Relaxed crystal structures

CH3I (Pnma), relaxed in r2SCAN+D4:
{"group": "Pnma", "cell": {"a": 4.563, "b": 6.933, "c": 9.858}, "sites": [["C", "4c", 0.1441, 0.25, 0.1053], ["H", "4c", 0.4084, 0.25, 0.4088], ["H", "8d", 0.2192, 0.1199, 0.1556], ["I", "4c", 0.3362, 0.25, 0.9065]]}

N2H3I3 (P21/m), relaxed in r2SCAN+D4:
{"group": "P2_1/m", "cell": {"a": 7.115, "b": 7.55, "c": 6.242, "beta": 98.26}, "sites": [["I", "2a", 0, 0, 0], ["I", "2e", 0.2592, 0.25, 0.6378], ["I", "2e", 0.4405, 0.25, 0.186], ["N", "2e", 0.1776, 0.25, 0.9548], ["N", "2e", 0.7295, 0.25, 0.4566], ["H", "2e", 0.6979, 0.25, 0.6101], ["H", "4f", 0.8077, 0.3594, 0.4355]]}

NH3I (R-3m), relaxed in r2SCAN+D4:
{"group": "R-3m", "cell": {"a": 6.759, "c": 11.912}, "sites": [["I", "6c", 0, 0, 0.1177], ["N", "6c", 0, 0, 0.3503], ["H", "18h", 0.162, 0.081, 0.3807]]}

HIO (Pnma), relaxed in r2SCAN+D4:
{"group": "Pnma", "cell": {"a": 4.485, "b": 7.532, "c": 7.635}, "sites": [["H", "4c", 0.1634, 0.25, 0.2264], ["I", "4a", 0, 0, 0], ["O", "4c", 0.4777, 0.25, 0.3451]]}

H3IO2 (Cm), relaxed in r2SCAN+D4:
{"group": "Cm", "cell": {"a": 7.804, "b": 4.382, "c": 5.796, "beta": 115.08}, "sites": [["O", "2a", 0, 0, 0], ["I", "2a", 0.1413, 0, 0.3989], ["O", "2a", 0.2932, 0, 0.8588], ["H", "4b", 0.3762, 0.1847, 0.9131], ["H", "2a", 0.1026, 0, 0.9436]]}

H3IO2 (P21), relaxed in r2SCAN+D4:
{"group": "P2_1", "cell": {"a": 7.614, "b": 4.477, "c": 5.929, "beta": 117.06}, "sites": [["O", "2a", 0.1102, 0, 0.0708], ["I", "2a", 0.2357, 0.011, 0.464], ["O", "2a", 0.3909, 0.0188, 0.9302], ["H", "2a", 0.0293, 0.1845, 0.0161], ["H", "2a", 0.2839, 0.0093, 0.9842], ["H", "2a", 0.4679, 0.8315, 0.9843]]}

H3IO2 (P1), relaxed in r2SCAN+D4:
{"group": "P1", "cell": {"a": 11.716, "b": 4.442, "c": 7.356, "alpha": 89.91, "beta": 46.96, "gamma": 79.04}, "sites": [["O", "1a", 0.0242, 0.988, 0.072], ["O", "1a", 0.3567, 0.3351, 0.0709], ["O", "1a", 0.693, 0.6761, 0.0737], ["O", "1a", 0.9746, 0.5123, 0.9295], ["O", "1a", 0.3114, 0.8577, 0.931], ["O", "1a", 0.6407, 0.2029, 0.9347], ["I", "1a", 0.8162, 0.1021, 0.544], ["I", "1a", 0.1832, 0.4184, 0.4643], ["I", "1a", 0.5178, 0.7541, 0.4672], ["H", "1a", 0.0093, 0.1833, 0.0174], ["H", "1a", 0.1306, 0.9461, 0.0177], ["H", "1a", 0.989, 0.6927, 0.9843], ["H", "1a", 0.8666, 0.5767, 0.9844], ["H", "1a", 0.3321, 0.0297, 0.9843], ["H", "1a", 0.3319, 0.6649, 0.9849], ["H", "1a", 0.4623, 0.2828, 0.0211], ["H", "1a", 0.6741, 0.5, 0.0221], ["H", "1a", 0.6582, 1.0077, 0.9878]]}

H3IO2 (P-1), relaxed in r2SCAN+D4:
{"group": "P-1", "cell": {"a": 7.339, "b": 4.548, "c": 5.915, "alpha": 67.92, "beta": 80.48, "gamma": 108.01}, "sites": [["O", "2i", 0.3285, 0.2985, 0.2774], ["I", "2i", 0.2614, 0.0508, 0.6658], ["O", "2i", 0.183, 0.7626, 0.1524], ["H", "2i", 0.0372, 0.6412, 0.224], ["H", "2i", 0.2817, 0.1145, 0.2254], ["H", "2i", 0.2379, 0.5766, 0.1972]]}

(H3O)IO3 (R3c), relaxed in r2SCAN+D4:
{"group": "R3c", "cell": {"a": 6.332, "c": 14.386}, "sites": [["I", "6a", 0, 0, 0.972], ["O", "18b", 0.4257, 0.0728, 0.2444], ["O", "6a", 0, 0, 0.2176], ["H", "18b", 0.171, 0.038, 0.2365]]}

H5IO3 (C2), relaxed in r2SCAN+D4:
{"group": "C2", "cell": {"a": 10.801, "b": 4.469, "c": 10.601, "beta": 108.59}, "sites": [["O", "4c", 0.0216, 0.27, 0.2232], ["I", "4c", 0.1904, 0.2514, 0.1745], ["O", "4c", 0.899, 0.7461, 0.119], ["O", "4c", 0.1796, 0.2582, 0.5094], ["H", "4c", 0.8761, 0.7246, 0.0232], ["H", "4c", -0.0252, 0.0845, 0.1873], ["H", "4c", 0.9448, 0.5534, 0.1589], ["H", "4c", 0.1027, 0.2642, 0.4318], ["H", "4c", 0.2282, 0.4411, 0.5031]]}

H3IO2 (P1), relaxed in r2SCAN+D4:
{"group": "P1", "cell": {"a": 10.751, "b": 4.552, "c": 5.903, "alpha": 68.06, "beta": 74.84, "gamma": 89.65}, "sites": [["O", "1a", 0.2111, 0.1276, 0.2847], ["I", "1a", 0.1654, 0.918, 0.6756], ["O", "1a", 0.1126, 0.6746, 0.1522], ["H", "1a", 0.0188, 0.6303, 0.2131], ["H", "1a", 0.1746, 0.9721, 0.2342], ["H", "1a", 0.148, 0.4619, 0.1995], ["O", "1a", 0.573, 0.6758, 0.2215], ["I", "1a", 0.5296, 0.4608, 0.6084], ["O", "1a", 0.4815, 0.22, 0.0856], ["H", "1a", 0.3875, 0.1798, 0.155], ["H", "1a", 0.5451, 0.5163, 0.1651], ["H", "1a", 0.5164, 1.0054, 0.1356], ["O", "1a", 0.7909, 0.893, 0.6885], ["I", "1a", 0.832, 0.1054, 0.3051], ["O", "1a", 0.8811, 0.3529, 0.821], ["H", "1a", 0.9743, 0.3977, 0.7567], ["H", "1a", 0.817, 0.0537, 0.7455], ["H", "1a", 0.8453, 0.5679, 0.7744]]}

H3IO2 (P1), relaxed in PBE+D3:
{"group": "P1", "cell": {"a": 10.866, "b": 4.448, "c": 5.965, "alpha": 68.17, "beta": 74.42, "gamma": 90.58}, "sites": [["O", "1a", 0.2111, 0.1276, 0.2847], ["I", "1a", 0.1657, 0.914, 0.6793], ["O", "1a", 0.113, 0.6722, 0.1459], ["H", "1a", 0.0191, 0.6085, 0.2062], ["H", "1a", 0.1722, 0.965, 0.2375], ["H", "1a", 0.1515, 0.4553, 0.1967], ["O", "1a", 0.5679, 0.6877, 0.2195], ["I", "1a", 0.5242, 0.4676, 0.6094], ["O", "1a", 0.4772, 0.2307, 0.0764], ["H", "1a", 0.3826, 0.1855, 0.1491], ["H", "1a", 0.538, 0.5211, 0.1652], ["H", "1a", 0.5124, 0.0075, 0.1322], ["O", "1a", 0.7901, 0.9097, 0.6855], ["I", "1a", 0.8307, 0.127, 0.2995], ["O", "1a", 0.8795, 0.3697, 0.8259], ["H", "1a", 0.973, 0.4248, 0.7619], ["H", "1a", 0.8193, 0.0765, 0.7402], ["H", "1a", 0.8427, 0.593, 0.7725]]}
